Relaxed structures from a DFT study of Ru(acac)3 adsorbed on Mo(110), with half a layer of O in threefold hollows (2×1)

They can include metastable forms and reference structures, such as a clean host or a free molecule. Learned potentials proposed many of the starting structures, and made any amorphous part.

A slab (C15H21Mo104O19Ru, net moment 0.7 μB), relaxed in vdW-DF2 with the first 52 atoms held:
160
Lattice="14.0718 0 0 -5.5546 13.6161 0 0 0 32.8576" pbc="T T F"
Mo 2.222 0.524 5.134
Mo 9.258 0.524 5.134
Mo -0.371 1.571 5.134
Mo 6.666 1.571 5.134
Mo 4.073 2.618 5.134
Mo 11.109 2.618 5.134
Mo 1.482 3.666 5.134
Mo 8.517 3.666 5.134
Mo -1.111 4.713 5.134
Mo 5.925 4.713 5.134
Mo 3.333 5.76 5.134
Mo 10.369 5.76 5.134
Mo 0.74 6.808 5.134
Mo 7.777 6.808 5.134
Mo -1.851 7.855 5.134
Mo 5.184 7.855 5.134
Mo 2.593 8.903 5.134
Mo 9.628 8.903 5.134
Mo 0 9.951 5.134
Mo 7.036 9.951 5.134
Mo -2.593 10.998 5.134
Mo 4.444 10.998 5.134
Mo 1.851 12.045 5.134
Mo 8.887 12.045 5.134
Mo -0.74 13.093 5.134
Mo 6.295 13.093 5.134
Mo 0 0 7.417
Mo 7.036 0 7.417
Mo 4.444 1.047 7.417
Mo 11.48 1.047 7.417
Mo 1.851 2.095 7.417
Mo 8.887 2.095 7.417
Mo -0.74 3.142 7.417
Mo 6.295 3.142 7.417
Mo 3.703 4.189 7.417
Mo 10.739 4.189 7.417
Mo 1.111 5.237 7.417
Mo 8.147 5.237 7.417
Mo -1.482 6.284 7.417
Mo 5.555 6.284 7.417
Mo 2.962 7.331 7.417
Mo 9.998 7.331 7.417
Mo 0.371 8.38 7.417
Mo 7.406 8.38 7.417
Mo -2.222 9.427 7.417
Mo 4.814 9.427 7.417
Mo 2.222 10.474 7.417
Mo 9.258 10.474 7.417
Mo -0.371 11.522 7.417
Mo 6.666 11.522 7.417
Mo -2.962 12.569 7.417
Mo 4.073 12.569 7.417
Mo 2.256 0.517 9.675
Mo 9.27 0.528 9.735
Mo -0.34 1.568 9.678
Mo 6.673 1.574 9.736
Mo 4.081 2.614 9.739
Mo 11.136 2.624 9.681
Mo 1.498 3.653 9.733
Mo 8.539 3.677 9.668
Mo 5.943 4.718 9.681
Mo 3.35 5.76 9.678
Mo 10.402 5.76 9.748
Mo 0.748 6.793 9.711
Mo 7.784 6.809 9.737
Mo -1.823 7.845 9.704
Mo 5.196 7.856 9.729
Mo 2.6 8.902 9.72
Mo 9.657 8.903 9.688
Mo 0.002 9.947 9.737
Mo 7.064 9.957 9.678
Mo -2.579 10.992 9.742
Mo 4.475 11.006 9.679
Mo 8.902 12.039 9.739
Mo 1.876 12.055 9.678
Mo -0.711 13.094 9.684
Mo 6.31 13.098 9.739
Mo -1.091 4.712 9.799
Mo 0.159 0.029 11.934
Mo 11.641 1.073 11.949
Mo 9.033 2.141 11.929
Mo 6.454 3.182 11.931
Mo 3.814 4.254 11.946
Mo 10.184 7.363 11.942
Mo 4.991 9.479 11.939
Mo 2.381 10.546 11.923
Mo -2.803 12.606 11.95
Mo 6.984 0.01 12.009
Mo 4.392 1.053 12.015
Mo 1.808 2.091 11.993
Mo -0.777 3.131 11.99
Mo 10.674 4.167 12.003
Mo 8.09 5.247 11.988
Mo 1.291 5.333 12.018
Mo 5.504 6.286 12.003
Mo 2.956 7.371 11.956
Mo 0.338 8.413 11.979
Mo 7.548 8.43 11.953
Mo -2.258 9.441 12.018
Mo 9.208 10.47 12.017
Mo 6.622 11.522 12.005
Mo -0.21 11.565 11.95
Mo 4.023 12.58 12.005
Mo -1.379 6.343 12.107
O 8.693 0.484 13.134
O 6.097 1.53 13.139
O 3.514 2.592 13.136
O 0.913 3.542 13.124
O 9.773 5.717 13.1
O 7.216 6.769 13.129
O 4.622 7.812 13.133
O 2.04 8.89 13.091
O -3.157 10.948 13.148
O 8.328 11.996 13.141
O 5.729 13.025 13.137
O -0.564 9.915 13.155
O -1.781 4.488 13.28
O 0.188 6.435 13.789
H 2.464 6.073 14.943
C 0.473 6.881 15.023
H 7.824 2.27 15.106
O 10.078 3.801 15.138
H 7.467 4 15.073
H 2.405 7.83 15.093
O 12.227 2.072 15.337
H 6.655 13.161 15.267
Ru 12.118 4.111 15.405
C 1.933 6.9 15.416
H 2.819 3.629 15.507
O -2.465 6.179 15.502
H -3.013 9.032 15.592
C 7.852 3.189 15.698
O 0.099 4.223 15.765
C 13.195 1.365 15.85
C -1.878 7.243 15.888
C -0.465 7.427 15.878
C 0.812 3.215 16.131
C 9.281 3.496 16.108
H 8.216 12.902 16.085
C 7.316 13.516 16.056
C 0.375 1.872 16.219
C 2.267 3.516 16.446
C -2.768 8.352 16.418
H 2.033 6.811 16.497
H 1.098 1.152 16.578
H 7.198 3.066 16.56
H -0.067 8.071 16.655
H 10.376 7.941 16.814
H 2.728 2.705 17.009
H 2.349 4.444 17.011
H 6.788 13.41 17.01
H -2.255 8.942 17.178
O 11.968 3.962 17.434
C 9.623 3.427 17.477
C 10.878 3.655 18.062
H 8.818 3.179 18.154
C 11.045 3.557 19.569
H 11.807 2.81 19.803
H 11.399 4.514 19.96
H 10.114 3.29 20.066
